Relaxed crystal structures

YCr4Al8 (I4/mmm), relaxed in r2SCAN:
{"group": "I4/mmm", "cell": {"a": 9.014, "c": 5.19}, "sites": [["Y", "2a", 0, 0, 0], ["Cr", "8f", 0.25, 0.25, 0.25], ["Al", "8i", 0.3486, 0, 0], ["Al", "8j", 0.2742, 0.5, 0]]}

Sc4MgAl8 (I4/m), relaxed in r2SCAN:
{"group": "I4/m", "cell": {"a": 10.936, "c": 4.017}, "sites": [["Mg", "2a", 0, 0, 0], ["Sc", "8h", 0.1469, 0.2229, 0], ["Al", "8h", 0.2977, 0.4575, 0], ["Al", "8h", 0.3876, 0.0769, 0]]}

ScTi4Al8 (C2/m), relaxed in r2SCAN:
{"group": "I2/m", "cell": {"a": 11.197, "b": 4.07, "c": 9.534, "beta": 94.76}, "sites": [["Sc", "2a", 0, 0, 0], ["Ti", "4i", 0.1577, 0, 0.7617], ["Ti", "4i", 0.9248, 0, 0.6202], ["Al", "4i", 0.3891, 0, 0.9248], ["Al", "4i", 0.2405, 0, 0.1561], ["Al", "4i", 0.6949, 0, 0.4684], ["Al", "4i", 0.4778, 0, 0.3004]]}

Ti5Al8 (C2/m), relaxed in r2SCAN:
{"group": "I2/m", "cell": {"a": 10.976, "b": 3.956, "c": 9.643, "beta": 93.06}, "sites": [["Ti", "2a", 0, 0, 0], ["Ti", "4i", 0.1538, 0, 0.7637], ["Ti", "4i", 0.9243, 0, 0.6181], ["Al", "4i", 0.3884, 0, 0.9228], ["Al", "4i", 0.2326, 0, 0.1515], ["Al", "4i", 0.69, 0, 0.4659], ["Al", "4i", 0.4697, 0, 0.3088]]}

Ti4NiAl8 (Cmmm), relaxed in r2SCAN:
{"group": "Cmmm", "cell": {"a": 4.002, "b": 25.004, "c": 4.054}, "sites": [["Ni", "2a", 0, 0, 0], ["Ti", "4i", 0, 0.1281, 0], ["Ti", "4i", 0, 0.2898, 0], ["Al", "4i", 0, 0.446, 0], ["Al", "4j", 0, 0.053, 0.5], ["Al", "4j", 0, 0.3675, 0.5], ["Al", "4j", 0, 0.2103, 0.5]]}

Ti4CuAl8 (Cmmm), relaxed in r2SCAN:
{"group": "Cmmm", "cell": {"a": 4.029, "b": 25.047, "c": 4.082}, "sites": [["Cu", "2a", 0, 0, 0], ["Ti", "4i", 0, 0.1296, 0], ["Ti", "4i", 0, 0.2895, 0], ["Al", "4i", 0, 0.4433, 0], ["Al", "4j", 0, 0.0553, 0.5], ["Al", "4j", 0, 0.3664, 0.5], ["Al", "4j", 0, 0.2108, 0.5]]}

Ti4MnAl8 (Cmmm), relaxed in r2SCAN:
{"group": "Cmmm", "cell": {"a": 3.999, "b": 25.464, "c": 4.072}, "sites": [["Mn", "2a", 0, 0, 0], ["Ti", "4i", 0, 0.1298, 0], ["Ti", "4i", 0, 0.2889, 0], ["Al", "4i", 0, 0.4434, 0], ["Al", "4j", 0, 0.0555, 0.5], ["Al", "4j", 0, 0.3651, 0.5], ["Al", "4j", 0, 0.2107, 0.5]]}

Sc4MgAl8 (R3m), relaxed in r2SCAN:
{"group": "R3m", "cell": {"a": 5.386, "c": 28.744}, "sites": [["Mg", "3a", 0, 0, 0.451], ["Sc", "3a", 0, 0, 0.1617], ["Sc", "3a", 0, 0, 0.8315], ["Sc", "3a", 0, 0, 0.3436], ["Sc", "3a", 0, 0, 0.647], ["Al", "3a", 0, 0, -0.0045], ["Al", "3a", 0, 0, 0.5444], ["Al", "9b", 0.836, 0.164, 0.2524], ["Al", "9b", 0.1643, 0.8357, 0.7387]]}
